Relaxed structures from a DFT study of these cases:
- butyl(dimethylamino)dimethylsilane adsorbed on bare W(110)
- the reaction SiMe2(nBu)(NMe2) → C8H20NSi* + H* (by C-H scission; SiMe2(nBu)(NMe2) = butyl(dimethylamino)dimethylsilane) on bare W(110)
- the reaction SiMe2(nBu)(NMe2) → SiMe2(nBu)* + NMe2* (SiMe2(nBu)(NMe2) = butyl(dimethylamino)dimethylsilane) on bare W(110)

They can include metastable forms and reference structures, such as a clean host or a free molecule. Learned potentials proposed many of the starting structures, and made any amorphous part.

A slab (C8H21NSiW64), relaxed in r2SCAN+rVV10 with the first 32 atoms held:
95
Lattice="10.9511 0 0 -3.6504 10.3248 0 0 0 30" pbc="T T F"
W 0.913 1.291 6
W 3.65 1.291 6
W 6.388 1.291 6
W 9.126 1.291 6
W 0 3.872 6
W 2.738 3.872 6
W 5.476 3.872 6
W 8.213 3.872 6
W -0.913 6.453 6
W 1.825 6.453 6
W 4.563 6.453 6
W 7.301 6.453 6
W -1.825 9.034 6
W 0.913 9.034 6
W 3.65 9.034 6
W 6.388 9.034 6
W 0 0 8.235
W 2.738 0 8.235
W 5.476 0 8.235
W 8.213 0 8.235
W -0.913 2.581 8.235
W 1.825 2.581 8.235
W 4.563 2.581 8.235
W 7.301 2.581 8.235
W -1.825 5.162 8.235
W 0.913 5.162 8.235
W 3.65 5.162 8.235
W 6.388 5.162 8.235
W -2.738 7.744 8.235
W 0 7.744 8.235
W 2.738 7.744 8.235
W 5.476 7.744 8.235
W 0.912 1.289 10.478
W 3.653 1.291 10.473
W 6.387 1.293 10.475
W 9.126 1.29 10.479
W -0.003 3.872 10.471
W 2.74 3.873 10.477
W 5.46 3.884 10.491
W 8.21 3.871 10.474
W 1.839 6.444 10.486
W 4.564 6.449 10.48
W -0.91 6.453 10.473
W 7.3 6.45 10.473
W -1.824 9.033 10.482
W 0.914 9.033 10.476
W 3.648 9.036 10.473
W 6.389 9.036 10.476
W 5.474 0 12.636
W 8.218 0.007 12.642
W 1.811 2.559 12.61
W 4.547 2.573 12.641
W 7.305 2.574 12.625
W 10.03 2.576 12.643
W -1.819 5.164 12.628
W 0.891 5.151 12.621
W -2.73 7.749 12.637
W -0.006 7.745 12.64
W 2.738 7.761 12.629
W 5.491 7.768 12.608
W -0.912 10.316 12.644
W -0.001 0.001 12.65
W 6.393 5.18 12.653
W 3.651 5.158 12.773
H 6.901 4.874 14.887
H 4.349 2.35 15.002
H 1.253 5.217 15.049
H 2.475 7.268 14.976
N 3.374 5.348 15.159
H 2.083 3.663 15.346
H 4.228 7.293 15.346
H 5.651 0.187 15.427
H 6.783 2.41 15.53
C 3.289 6.777 15.545
C 2.092 4.728 15.576
H 6.362 6.409 15.625
H 8.111 0.258 15.817
C 6.374 5.326 15.752
C 4.694 2.716 15.989
Si 4.716 4.58 16.137
C 6.061 2.104 16.303
C 6.045 0.584 16.377
C 7.428 0.011 16.637
H 1.908 4.879 16.648
H 7.046 5.105 16.591
H 3.023 6.886 16.604
H 3.94 2.321 16.684
H 3.754 9.249 16.732
H 5.338 0.263 17.151
H 6.451 2.502 17.25
H 7.857 0.418 17.557
C 4.405 4.981 17.946
H 4.58 6.032 18.182
H 3.409 4.71 18.299
H 5.12 4.399 18.535

A slab (C8H21NSiW64), relaxed in r2SCAN+rVV10 with the first 32 atoms held:
95
Lattice="10.9511 0 0 -3.6504 10.3248 0 0 0 30" pbc="T T F"
W 0.913 1.291 6
W 3.65 1.291 6
W 6.388 1.291 6
W 9.126 1.291 6
W 0 3.872 6
W 2.738 3.872 6
W 5.476 3.872 6
W 8.213 3.872 6
W -0.913 6.453 6
W 1.825 6.453 6
W 4.563 6.453 6
W 7.301 6.453 6
W -1.825 9.034 6
W 0.913 9.034 6
W 3.65 9.034 6
W 6.388 9.034 6
W 0 0 8.235
W 2.738 0 8.235
W 5.476 0 8.235
W 8.213 0 8.235
W -0.913 2.581 8.235
W 1.825 2.581 8.235
W 4.563 2.581 8.235
W 7.301 2.581 8.235
W -1.825 5.162 8.235
W 0.913 5.162 8.235
W 3.65 5.162 8.235
W 6.388 5.162 8.235
W -2.738 7.744 8.235
W 0 7.744 8.235
W 2.738 7.744 8.235
W 5.476 7.744 8.235
W 0.913 1.289 10.477
W 3.653 1.289 10.471
W 6.39 1.292 10.473
W 9.125 1.292 10.481
W 0.002 3.871 10.477
W 2.734 3.871 10.48
W 5.459 3.883 10.486
W 8.212 3.872 10.473
W 1.839 6.442 10.491
W 4.56 6.449 10.479
W -0.912 6.452 10.472
W 7.301 6.452 10.473
W -1.824 9.033 10.477
W 0.915 9.031 10.473
W 3.648 9.035 10.476
W 6.389 9.037 10.478
W 5.475 0.006 12.642
W 8.216 0.01 12.643
W 1.824 2.572 12.642
W 4.572 2.571 12.611
W 7.303 2.58 12.641
W 10.03 2.576 12.637
W 0.901 5.154 12.636
W 6.393 5.175 12.631
W 9.116 5.162 12.635
W -2.731 7.744 12.642
W -0.003 7.745 12.632
W 2.737 7.766 12.629
W 5.492 7.762 12.61
W -0.908 10.31 12.627
W 7.3 10.323 12.643
W 3.646 5.153 12.789
H 0.519 5.476 14.948
H 1.851 2.181 14.96
H 5.803 5.576 15.136
N 3.692 5.349 15.187
H 2.512 7.127 15.152
H 4.277 7.389 15.186
H 3.533 2.15 15.527
H 5.247 3.933 15.527
H 8.984 5.127 15.474
H -0.328 3.243 15.594
C 3.463 6.768 15.569
C 5.046 4.992 15.684
C 2.535 2.529 15.755
H 8.094 2.874 15.97
C 0.759 5.071 15.955
Si 2.474 4.352 16.121
C -0.317 4.053 16.339
C 9.239 4.651 16.435
H 0.689 5.955 16.604
H 2.183 2.001 16.65
H 5.149 5.24 16.747
H 3.426 6.892 16.659
C 8.193 3.603 16.78
H 7.214 4.053 16.949
H -1.713 5.458 17.176
H -0.069 3.577 17.298
H 8.468 3.058 17.688
C 2.932 4.47 17.942
H 3.808 3.866 18.186
H 3.105 5.484 18.306
H 2.095 4.063 18.517

A slab (C8H21NSiW64), relaxed in r2SCAN+rVV10 with the first 32 atoms held:
95
Lattice="10.9511 0 0 -3.6504 10.3248 0 0 0 30" pbc="T T F"
W 0.913 1.291 6
W 3.65 1.291 6
W 6.388 1.291 6
W 9.126 1.291 6
W 0 3.872 6
W 2.738 3.872 6
W 5.476 3.872 6
W 8.213 3.872 6
W -0.913 6.453 6
W 1.825 6.453 6
W 4.563 6.453 6
W 7.301 6.453 6
W -1.825 9.034 6
W 0.913 9.034 6
W 3.65 9.034 6
W 6.388 9.034 6
W 0 0 8.235
W 2.738 0 8.235
W 5.476 0 8.235
W 8.213 0 8.235
W -0.913 2.581 8.235
W 1.825 2.581 8.235
W 4.563 2.581 8.235
W 7.301 2.581 8.235
W -1.825 5.162 8.235
W 0.913 5.162 8.235
W 3.65 5.162 8.235
W 6.388 5.162 8.235
W -2.738 7.744 8.235
W 0 7.744 8.235
W 2.738 7.744 8.235
W 5.476 7.744 8.235
W 0.911 1.291 10.474
W 3.652 1.29 10.477
W 6.385 1.29 10.48
W 9.11 1.302 10.486
W 0 3.871 10.473
W 2.738 3.871 10.472
W 5.49 3.861 10.49
W 8.21 3.868 10.479
W 4.565 6.45 10.473
W -0.911 6.455 10.478
W 1.826 6.452 10.477
W 7.297 6.454 10.476
W -1.826 9.036 10.481
W 0.913 9.033 10.477
W 3.652 9.033 10.471
W 6.39 9.036 10.473
W -0.908 2.594 12.631
W 1.814 2.58 12.634
W 4.551 2.573 12.635
W -1.807 5.182 12.609
W 0.921 5.164 12.642
W 3.647 5.165 12.632
W 6.388 5.185 12.63
W 0.001 7.743 12.645
W 2.741 7.731 12.628
W -2.735 7.754 12.642
W 5.475 7.75 12.642
W -3.649 10.323 12.641
W -0.921 10.319 12.637
W 1.824 10.315 12.642
W 4.57 10.315 12.613
W 7.298 2.572 12.787
H 4.167 2.895 14.938
H 1.873 9.928 14.982
H 9.444 3.037 15.132
H 6.141 4.557 15.122
N 7.335 2.789 15.183
H 7.905 4.833 15.166
H 8.903 1.391 15.538
H 1.681 2.538 15.453
C 7.092 4.21 15.549
H 3.324 0.667 15.612
H 3.552 9.915 15.554
C 8.693 2.45 15.685
C 2.55 10.288 15.777
C 4.408 2.501 15.949
H 0.814 0.281 16.018
Si 6.125 1.79 16.125
C 3.332 1.488 16.344
C 1.936 2.087 16.426
H 4.337 3.392 16.588
H 7.046 4.347 16.637
H 8.792 2.709 16.745
H 2.201 9.768 16.677
C 0.89 1.048 16.796
H -0.095 1.498 16.922
H 1.934 2.913 17.146
H 3.577 1.028 17.311
H 1.149 0.549 17.734
C 6.578 1.93 17.945
H 7.469 1.351 18.195
H 6.724 2.951 18.302
H 5.75 1.506 18.52

A slab (C8H21NSiW64), relaxed in r2SCAN+rVV10 with the first 32 atoms held:
95
Lattice="10.9511 0 0 -3.6504 10.3248 0 0 0 30" pbc="T T F"
W 0.913 1.291 6
W 3.65 1.291 6
W 6.388 1.291 6
W 9.126 1.291 6
W 0 3.872 6
W 2.738 3.872 6
W 5.476 3.872 6
W 8.213 3.872 6
W -0.913 6.453 6
W 1.825 6.453 6
W 4.563 6.453 6
W 7.301 6.453 6
W -1.825 9.034 6
W 0.913 9.034 6
W 3.65 9.034 6
W 6.388 9.034 6
W 0 0 8.235
W 2.738 0 8.235
W 5.476 0 8.235
W 8.213 0 8.235
W -0.913 2.581 8.235
W 1.825 2.581 8.235
W 4.563 2.581 8.235
W 7.301 2.581 8.235
W -1.825 5.162 8.235
W 0.913 5.162 8.235
W 3.65 5.162 8.235
W 6.388 5.162 8.235
W -2.738 7.744 8.235
W 0 7.744 8.235
W 2.738 7.744 8.235
W 5.476 7.744 8.235
W 0.911 1.289 10.477
W 3.652 1.291 10.473
W 6.387 1.292 10.474
W 9.126 1.29 10.479
W -0.003 3.872 10.471
W 2.741 3.873 10.477
W 5.461 3.884 10.491
W 8.21 3.871 10.475
W 1.84 6.443 10.486
W 4.564 6.449 10.479
W -0.911 6.453 10.473
W 7.3 6.451 10.473
W -1.825 9.033 10.482
W 0.914 9.033 10.476
W 3.649 9.036 10.472
W 6.389 9.036 10.476
W 8.219 0.007 12.642
W 1.811 2.56 12.61
W 4.547 2.573 12.641
W 7.305 2.573 12.625
W 10.03 2.575 12.644
W -1.819 5.165 12.628
W 0.891 5.151 12.621
W -2.729 7.75 12.637
W -0.005 7.745 12.64
W 2.739 7.761 12.628
W 5.491 7.769 12.608
W -0.912 10.316 12.644
W 1.824 10.324 12.634
W -0.001 0.001 12.65
W 6.393 5.18 12.653
W 3.651 5.158 12.771
H 6.906 4.876 14.873
H 4.364 2.342 14.989
H 2.476 7.266 14.982
H 1.255 5.215 15.05
N 3.376 5.345 15.157
H 2.085 3.661 15.342
H 4.23 7.289 15.346
H 5.673 0.19 15.407
H 6.796 2.417 15.524
C 3.293 6.773 15.546
C 2.094 4.725 15.574
H 6.366 6.408 15.62
C 6.379 5.324 15.741
H 8.134 0.272 15.798
C 4.705 2.711 15.977
Si 4.722 4.575 16.127
C 6.074 2.103 16.294
C 6.065 0.584 16.36
C 7.451 0.015 16.616
H 1.912 4.874 16.646
H 7.053 5.098 16.576
H 3.031 6.879 16.607
H 3.95 2.312 16.669
H 3.782 9.252 16.702
H 5.36 0.254 17.131
H 6.459 2.499 17.243
H 7.877 0.417 17.54
C 4.418 4.972 17.938
H 4.606 6.021 18.177
H 3.419 4.714 18.293
H 5.127 4.38 18.525

A slab (C8H21NSiW64), relaxed in r2SCAN+rVV10 with the first 32 atoms held:
95
Lattice="10.9511 0 0 -3.6504 10.3248 0 0 0 30" pbc="T T F"
W 0.913 1.291 6
W 3.65 1.291 6
W 6.388 1.291 6
W 9.126 1.291 6
W 0 3.872 6
W 2.738 3.872 6
W 5.476 3.872 6
W 8.213 3.872 6
W -0.913 6.453 6
W 1.825 6.453 6
W 4.563 6.453 6
W 7.301 6.453 6
W -1.825 9.034 6
W 0.913 9.034 6
W 3.65 9.034 6
W 6.388 9.034 6
W 0 0 8.235
W 2.738 0 8.235
W 5.476 0 8.235
W 8.213 0 8.235
W -0.913 2.581 8.235
W 1.825 2.581 8.235
W 4.563 2.581 8.235
W 7.301 2.581 8.235
W -1.825 5.162 8.235
W 0.913 5.162 8.235
W 3.65 5.162 8.235
W 6.388 5.162 8.235
W -2.738 7.744 8.235
W 0 7.744 8.235
W 2.738 7.744 8.235
W 5.476 7.744 8.235
W 0.911 1.29 10.476
W 3.652 1.289 10.474
W 6.387 1.293 10.474
W 9.123 1.291 10.479
W -0.003 3.875 10.471
W 2.742 3.877 10.483
W 5.462 3.884 10.49
W 8.212 3.871 10.471
W 1.842 6.444 10.493
W -0.91 6.453 10.474
W 4.561 6.455 10.479
W 7.303 6.452 10.473
W -1.823 9.032 10.48
W 0.914 9.031 10.473
W 3.648 9.034 10.473
W 6.391 9.036 10.475
W -0.001 0.004 12.64
W 5.477 0.003 12.631
W 8.214 0.01 12.636
W 1.81 2.558 12.602
W 4.558 2.564 12.637
W 7.305 2.583 12.638
W 10.029 2.579 12.64
W 0.888 5.155 12.63
W 6.397 5.172 12.623
W 9.125 5.157 12.637
W -2.73 7.744 12.645
W 0 7.746 12.635
W 2.747 7.754 12.644
W 5.485 7.757 12.614
W -0.908 10.314 12.641
W 3.647 5.156 12.79
H 3.99 2.791 15.005
H 3.282 8.282 15.036
H 1.783 3.58 15.11
H 6.209 6.163 15.14
N 3.487 4.843 15.233
H 1.407 5.314 15.243
H 8.124 7.771 15.23
H 5.359 3.846 15.46
C 4.299 3.66 15.617
C 2.082 4.52 15.586
H 5.822 8.582 15.635
H -3.211 10.214 15.757
H 1.924 7.524 15.901
C 2.993 7.745 15.951
C 5.863 6.475 16.138
C 7.817 8.106 16.239
Si 4.017 6.233 16.297
H -1.62 9.663 16.276
C 6.312 7.923 16.366
C -2.691 9.543 16.451
H 4.119 3.374 16.661
H 1.957 4.398 16.669
H 3.142 8.463 16.765
H 6.367 5.811 16.852
H -2.615 7.432 16.93
H 5.986 8.276 17.354
H -2.915 9.877 17.468
C 3.68 5.79 18.092
H 4.098 4.83 18.399
H 2.62 5.805 18.353
H 4.169 6.558 18.7

A slab (C8H21NSiW64), relaxed in r2SCAN+rVV10 with the first 32 atoms held:
95
Lattice="10.9511 0 0 -3.6504 10.3248 0 0 0 30" pbc="T T F"
W 0.913 1.291 6
W 3.65 1.291 6
W 6.388 1.291 6
W 9.126 1.291 6
W 0 3.872 6
W 2.738 3.872 6
W 5.476 3.872 6
W 8.213 3.872 6
W -0.913 6.453 6
W 1.825 6.453 6
W 4.563 6.453 6
W 7.301 6.453 6
W -1.825 9.034 6
W 0.913 9.034 6
W 3.65 9.034 6
W 6.388 9.034 6
W 0 0 8.235
W 2.738 0 8.235
W 5.476 0 8.235
W 8.213 0 8.235
W -0.913 2.581 8.235
W 1.825 2.581 8.235
W 4.563 2.581 8.235
W 7.301 2.581 8.235
W -1.825 5.162 8.235
W 0.913 5.162 8.235
W 3.65 5.162 8.235
W 6.388 5.162 8.235
W -2.738 7.744 8.235
W 0 7.744 8.235
W 2.738 7.744 8.235
W 5.476 7.744 8.235
W 0.908 1.289 10.474
W 3.641 1.281 10.459
W 6.381 1.296 10.486
W 9.124 1.294 10.479
W -0.002 3.868 10.472
W 2.742 3.868 10.485
W 5.459 3.876 10.489
W 8.208 3.87 10.482
W 1.842 6.441 10.486
W 4.566 6.45 10.484
W -0.909 6.453 10.48
W 7.305 6.47 10.46
W -1.827 9.033 10.484
W 0.917 9.032 10.472
W 3.65 9.037 10.47
W 6.384 9.037 10.477
W 2.738 0.013 12.622
W 8.207 0.002 12.643
W 10.947 0 12.642
W 1.838 2.572 12.626
W 10.032 2.591 12.648
W -1.811 5.148 12.65
W 0.919 5.134 12.627
W 6.372 5.182 12.634
W 5.473 7.736 12.631
W 2.739 7.751 12.624
W 8.194 7.751 12.643
W 1.825 10.316 12.637
W 4.576 2.601 12.663
W 7.327 2.552 12.67
W 0.008 7.743 12.658
W 3.597 5.185 12.812
H -1.469 6.85 13.736
C 5.965 3.473 14.318
H 6.346 4.552 14.54
H 6.796 2.875 14.795
N 3.637 5.087 15.184
H 2.811 1.947 15.348
H 5.03 0.689 15.375
H 1.779 4.05 15.362
H 3.588 7.187 15.432
H 1.671 5.817 15.459
H 5.213 6.499 15.464
Si 4.634 3.625 15.657
C 2.266 4.945 15.749
H -0.776 9.84 15.654
C 4.182 6.339 15.782
H 1.333 8.511 15.782
C 3.587 2.136 16.098
C 4.42 0.862 16.278
C -0.096 9.955 16.511
C 0.725 8.685 16.676
H 2.303 4.898 16.846
H 0.085 7.81 16.817
H 4.133 6.298 16.875
H 3.068 2.37 17.038
H 5.131 0.978 17.104
H 6.271 4.875 17.102
C 5.573 4.047 17.227
H -0.736 10.117 17.386
H 6.154 3.17 17.525
H 1.4 8.755 17.534
H 4.901 4.287 18.055

A slab (C8H21NSiW64), relaxed in r2SCAN+rVV10 with the first 32 atoms held:
95
Lattice="10.9511 0 0 -3.6504 10.3248 0 0 0 30" pbc="T T F"
W 0.913 1.291 6
W 3.65 1.291 6
W 6.388 1.291 6
W 9.126 1.291 6
W 0 3.872 6
W 2.738 3.872 6
W 5.476 3.872 6
W 8.213 3.872 6
W -0.913 6.453 6
W 1.825 6.453 6
W 4.563 6.453 6
W 7.301 6.453 6
W -1.825 9.034 6
W 0.913 9.034 6
W 3.65 9.034 6
W 6.388 9.034 6
W 0 0 8.235
W 2.738 0 8.235
W 5.476 0 8.235
W 8.213 0 8.235
W -0.913 2.581 8.235
W 1.825 2.581 8.235
W 4.563 2.581 8.235
W 7.301 2.581 8.235
W -1.825 5.162 8.235
W 0.913 5.162 8.235
W 3.65 5.162 8.235
W 6.388 5.162 8.235
W -2.738 7.744 8.235
W 0 7.744 8.235
W 2.738 7.744 8.235
W 5.476 7.744 8.235
W 0.909 1.29 10.479
W 3.648 1.291 10.471
W 6.378 1.3 10.469
W 9.131 1.294 10.467
W 0.002 3.869 10.472
W 2.751 3.858 10.496
W 5.452 3.884 10.509
W 8.204 3.874 10.479
W 1.842 6.439 10.483
W -0.914 6.453 10.464
W 4.559 6.451 10.504
W 7.294 6.451 10.476
W -1.826 9.035 10.477
W 0.92 9.027 10.465
W 3.652 9.041 10.453
W 6.393 9.04 10.469
W 0 0.015 12.639
W 8.214 0.019 12.605
W -0.908 2.584 12.644
W 1.823 2.578 12.642
W 7.334 2.574 12.6
W 0.889 5.133 12.611
W -1.818 5.164 12.616
W -2.73 7.744 12.629
W -0.016 7.729 12.618
W 5.507 7.767 12.612
W -0.917 10.317 12.618
W 1.842 10.284 12.589
W 6.404 5.172 12.735
W 2.712 7.73 12.68
W 4.551 2.588 12.754
W 3.652 5.182 12.835
H 4.971 1.408 14.375
N 3.172 6.779 14.512
H 7.256 5.387 14.667
H 5.23 7.383 14.72
Si 4.88 4.094 14.951
H 1.336 5.864 15.095
C 5.009 2.172 15.228
C 4.253 7.441 15.252
H 7.145 1.916 15.42
C 6.571 4.882 15.406
C 2.012 6.66 15.428
H 1.44 7.595 15.472
H 4.021 8.487 15.451
H 2.474 9.995 15.628
H 4.092 1.915 15.766
H 7.227 4.146 15.871
C 6.239 1.77 16.031
H 6.369 5.687 16.118
H 4.465 6.944 16.205
H 2.86 3.995 16.436
H 2.339 6.415 16.441
C 6.194 0.326 16.51
C 3.893 4.322 16.567
H 8.333 0.07 16.763
H 6.346 2.429 16.902
H 3.892 5.328 16.974
H 5.275 0.162 17.083
H 4.36 3.677 17.318
C 3.763 10.292 17.347
H 3.713 9.267 17.719
H 7.498 0.63 18.212
